Relaxed structures: Cmce KO(110) on P42/nmc HfO2(101)

3 cells of KO(110) on 4 of HfO2(101), with [001] along [10-1]; the film is strained by −1.0% and −2.5% in the plane and +1.7% along its normal. The learned potential PET-MAD placed the film on the substrate, for up to three pairs of terminations. DFT then relaxed up to 6 Å on each side of the interface, with the rest of the substrate held and the rest of the film rigid, and the same atoms of each slab alone.

The interface (56 Hf, 48 K and 160 O atoms), relaxed in r2SCAN+rVV10:
264
Lattice="0 6.265 0 -14.2569 0 0 0 0 53.76" pbc="T T F"
O -12.491 5.683 7.263
O -8.926 5.683 7.263
O -5.362 5.683 7.263
O -1.798 5.683 7.263
O -10.693 2.238 7.466
O -7.128 2.238 7.466
O -3.564 2.238 7.466
O 0 2.238 7.466
Hf -12.481 1.302 8.097
Hf -8.917 1.302 8.097
Hf -5.352 1.302 8.097
Hf -1.788 1.302 8.097
Hf -14.245 4.524 8.194
Hf -10.681 4.524 8.194
Hf -7.116 4.524 8.194
Hf -3.552 4.524 8.194
O -12.471 3.644 8.778
O -8.907 3.644 8.778
O -5.343 3.644 8.778
O -1.779 3.644 8.778
O -10.698 0.114 9.022
O -7.134 0.114 9.022
O -3.57 0.114 9.022
O -0.006 0.114 9.022
O -12.479 1.509 10.165
O -8.915 1.509 10.165
O -5.35 1.509 10.165
O -1.786 1.509 10.165
O -14.255 4.261 10.427
O -10.691 4.261 10.427
O -7.126 4.261 10.427
O -3.562 4.261 10.427
Hf -12.476 3.38 11.023
Hf -8.911 3.38 11.023
Hf -5.347 3.38 11.023
Hf -1.783 3.38 11.023
Hf -10.692 0.277 11.067
Hf -7.127 0.277 11.067
Hf -3.563 0.277 11.067
Hf 0.001 0.277 11.067
O -12.474 5.679 11.65
O -8.91 5.679 11.65
O -5.346 5.679 11.65
O -1.782 5.679 11.65
O -10.693 2.149 11.917
O -7.128 2.149 11.917
O -3.564 2.149 11.917
O 0 2.149 11.917
O -12.475 3.565 13.107
O -8.911 3.565 13.107
O -5.346 3.565 13.107
O -1.782 3.565 13.107
O -10.693 0.022 13.391
O -7.128 0.022 13.391
O -3.564 0.022 13.391
O 0 0.022 13.391
Hf -10.693 2.3 13.982
Hf -7.128 2.3 13.982
Hf -3.564 2.3 13.982
Hf 0 2.3 13.982
Hf -12.475 5.433 13.982
Hf -8.911 5.433 13.982
Hf -5.346 5.433 13.982
Hf -1.782 5.433 13.982
O -12.475 1.446 14.573
O -8.911 1.446 14.573
O -5.346 1.446 14.573
O -1.782 1.446 14.573
O -10.693 4.168 14.857
O -7.128 4.168 14.857
O -3.564 4.168 14.857
O 0 4.168 14.857
O -12.475 5.593 16.038
O -8.911 5.593 16.038
O -5.346 5.593 16.038
O -1.782 5.593 16.038
O -10.693 2.05 16.323
O -7.128 2.05 16.323
O -3.564 2.05 16.323
O 0 2.05 16.323
Hf -12.475 1.196 16.913
Hf -8.911 1.196 16.913
Hf -5.346 1.196 16.913
Hf -1.782 1.196 16.913
Hf -10.693 4.328 16.913
Hf -7.128 4.328 16.913
Hf -3.564 4.328 16.913
Hf 0 4.328 16.913
O -12.475 3.474 17.504
O -8.911 3.474 17.504
O -5.346 3.474 17.504
O -1.782 3.474 17.504
O -10.693 6.196 17.788
O -7.128 6.196 17.788
O -3.564 6.196 17.788
O 0 6.196 17.788
O -12.475 1.356 18.97
O -8.911 1.356 18.97
O -5.346 1.356 18.97
O -1.782 1.356 18.97
O -10.693 4.077 19.254
O -7.128 4.077 19.254
O -3.564 4.077 19.254
O 0 4.077 19.254
Hf -10.693 0.091 19.844
Hf -7.128 0.091 19.844
Hf -3.564 0.091 19.844
Hf 0 0.091 19.844
Hf -12.475 3.223 19.844
Hf -8.911 3.223 19.844
Hf -5.346 3.223 19.844
Hf -1.782 3.223 19.844
O -12.475 5.502 20.435
O -8.911 5.502 20.435
O -5.346 5.502 20.435
O -1.782 5.502 20.435
O -10.693 1.959 20.719
O -7.128 1.959 20.719
O -3.564 1.959 20.719
O 0 1.959 20.719
O -12.488 3.36 21.901
O -8.885 3.41 21.913
O -5.361 3.413 21.905
O -1.804 3.36 21.905
O -7.119 6.013 22.167
O -10.694 6.098 22.208
O -3.558 6.099 22.208
O -0.004 6.135 22.216
Hf -7.112 2.138 22.725
Hf -12.47 5.207 22.72
Hf -1.785 5.214 22.721
Hf -10.583 2.087 22.802
Hf -3.651 2.107 22.791
Hf -0.002 2.102 22.804
Hf -8.9 5.292 22.858
Hf -5.345 5.293 22.883
O -8.823 1.224 23.265
O -5.4 1.232 23.284
O -12.428 1.289 23.433
O -1.832 1.305 23.461
O -0.019 3.975 23.623
O -10.643 3.958 23.658
O -3.661 3.963 23.688
O -7.101 3.947 23.76
O -12.481 5.338 24.745
O -1.822 5.347 24.74
O -8.943 5.474 24.93
O -5.314 5.527 24.977
O -14.244 1.839 25.076
O -10.573 1.785 25.158
O -3.659 1.854 25.245
Hf -12.423 0.928 25.555
Hf -1.777 0.912 25.605
O -7.098 1.861 25.622
Hf 0 4.127 25.668
Hf -10.672 4.162 25.686
Hf -3.58 4.201 25.722
Hf -7.146 4.147 25.78
Hf -8.903 0.923 26.224
Hf -5.258 0.978 26.212
O -12.455 3.236 26.364
O -1.777 3.293 26.413
O -8.964 3.38 26.532
O -0.053 5.962 26.512
O -5.316 3.471 26.598
O -10.934 5.957 26.67
O -3.299 6.001 26.71
O -7.24 5.878 26.864
O -9.281 1.338 28.226
O -5.038 1.31 28.229
K -2.665 2.433 28.747
K -7.236 2.604 28.742
K -12.115 2.426 28.778
O -0.279 1.607 28.878
K -1.469 5.553 28.985
K -6.561 5.589 29.319
K -11.298 5.662 29.263
O -8.922 0.579 29.439
O -4.418 0.63 29.38
O -13.645 0.677 29.64
K -9.617 2.646 31.021
O -11.944 3.751 31
O -2.552 3.784 31.006
K -4.884 2.679 31.084
K -0.159 2.672 31.139
O -7.256 3.727 31.075
K -3.96 5.878 31.737
O -11.083 4.673 31.811
O -1.667 4.708 31.79
K -8.734 5.83 31.833
O -6.378 4.661 31.855
K -13.513 5.774 31.883
O -9.52 1.534 33.449
K -11.917 2.667 33.423
K -2.415 2.697 33.438
O -4.768 1.534 33.451
O -0.036 1.542 33.49
K -7.163 2.67 33.479
O -13.418 0.631 34.295
O -8.666 0.631 34.295
O -3.914 0.631 34.295
K -11.01 5.78 34.294
K -6.258 5.78 34.294
K -1.506 5.78 34.294
K -14.174 2.646 35.857
K -9.422 2.646 35.857
K -4.67 2.646 35.857
O -11.761 3.764 35.855
O -7.008 3.764 35.855
O -2.256 3.764 35.855
O -10.957 4.685 36.736
O -6.205 4.685 36.736
O -1.453 4.685 36.736
K -13.301 5.801 36.732
K -8.548 5.801 36.732
K -3.796 5.801 36.732
O -14.056 1.549 38.296
O -9.303 1.549 38.296
O -4.551 1.549 38.296
K -11.714 2.67 38.295
K -6.961 2.67 38.295
K -2.209 2.67 38.295
O -13.245 0.631 39.172
O -8.493 0.631 39.172
O -3.74 0.631 39.172
K -10.837 5.78 39.172
K -6.085 5.78 39.172
K -1.333 5.78 39.172
K -14.001 2.646 40.735
K -9.249 2.646 40.735
K -4.496 2.646 40.735
O -11.587 3.764 40.733
O -6.835 3.764 40.733
O -2.083 3.764 40.733
O -10.784 4.685 41.614
O -6.032 4.685 41.614
O -1.279 4.685 41.614
K -13.127 5.801 41.609
K -8.375 5.801 41.609
K -3.623 5.801 41.609
O -13.926 1.545 43.231
O -9.174 1.545 43.231
O -4.421 1.545 43.231
K -11.567 2.658 43.16
K -6.815 2.658 43.16
K -2.062 2.658 43.16
K -10.67 5.76 43.989
K -5.918 5.76 43.989
K -1.166 5.76 43.989
O -13.06 0.643 44.076
O -8.308 0.643 44.076
O -3.556 0.643 44.076
K -13.924 2.619 45.644
K -9.172 2.619 45.644
K -4.419 2.619 45.644
O -11.471 3.776 45.563
O -6.719 3.776 45.563
O -1.967 3.776 45.563
O -10.55 4.693 46.326
O -5.798 4.693 46.326
O -1.046 4.693 46.326
K -12.915 5.635 46.497
K -8.163 5.635 46.497
K -3.41 5.635 46.497

The strained slab of Cmce KO(110) alone (48 K and 48 O atoms), relaxed in r2SCAN+rVV10:
96
Lattice="0 6.265 0 -14.2569 0 0 0 0 32" pbc="T T F"
K -12.152 2.47 7.008
K -7.4 2.472 7.011
K -2.647 2.471 7.008
O -9.773 1.538 7.211
O -5.021 1.539 7.211
O -0.268 1.538 7.21
K -11.145 5.726 7.896
K -6.391 5.726 7.894
K -1.641 5.728 7.896
O -13.584 0.622 7.95
O -8.832 0.622 7.951
O -4.079 0.623 7.95
K -9.636 2.6 9.541
K -4.883 2.6 9.541
K -0.131 2.6 9.541
O -11.997 3.745 9.455
O -7.245 3.746 9.454
O -2.493 3.746 9.455
O -11.128 4.644 10.294
O -6.376 4.645 10.293
O -1.624 4.645 10.294
K -13.487 5.77 10.359
K -8.734 5.77 10.358
K -3.982 5.77 10.359
K -11.93 2.646 11.903
K -7.178 2.646 11.903
K -2.425 2.646 11.903
O -9.543 1.5 11.96
O -4.791 1.5 11.96
O -0.039 1.5 11.96
O -13.432 0.596 12.79
O -8.679 0.596 12.79
O -3.927 0.596 12.79
K -11.024 5.745 12.79
K -6.271 5.745 12.79
K -1.519 5.745 12.79
K -14.188 2.611 14.353
K -9.435 2.611 14.353
K -4.683 2.611 14.353
O -11.774 3.73 14.351
O -7.022 3.73 14.351
O -2.269 3.73 14.351
O -10.971 4.65 15.232
O -6.218 4.65 15.232
O -1.466 4.65 15.232
K -13.314 5.766 15.228
K -8.562 5.766 15.228
K -3.809 5.766 15.228
O -14.069 1.515 16.791
O -9.317 1.515 16.791
O -4.564 1.515 16.791
K -11.727 2.635 16.791
K -6.975 2.635 16.791
K -2.222 2.635 16.791
O -13.258 0.596 17.668
O -8.506 0.596 17.668
O -3.754 0.596 17.668
K -10.851 5.745 17.668
K -6.098 5.745 17.668
K -1.346 5.745 17.668
K -14.014 2.611 19.23
K -9.262 2.611 19.23
K -4.51 2.611 19.23
O -11.601 3.73 19.228
O -6.848 3.73 19.228
O -2.096 3.73 19.228
O -10.797 4.65 20.109
O -6.045 4.65 20.109
O -1.293 4.65 20.109
K -13.141 5.766 20.105
K -8.388 5.766 20.105
K -3.636 5.766 20.105
O -13.939 1.511 21.727
O -9.187 1.511 21.727
O -4.435 1.511 21.727
K -11.58 2.624 21.655
K -6.828 2.624 21.655
K -2.076 2.624 21.655
K -10.684 5.726 22.485
K -5.931 5.726 22.485
K -1.179 5.726 22.485
O -13.074 0.609 22.571
O -8.321 0.609 22.571
O -3.569 0.609 22.571
K -13.937 2.585 24.14
K -9.185 2.585 24.14
K -4.433 2.585 24.14
O -11.485 3.742 24.059
O -6.732 3.742 24.059
O -1.98 3.742 24.059
O -10.564 4.658 24.822
O -5.811 4.658 24.822
O -1.059 4.658 24.822
K -12.928 5.601 24.993
K -8.176 5.601 24.993
K -3.424 5.601 24.993
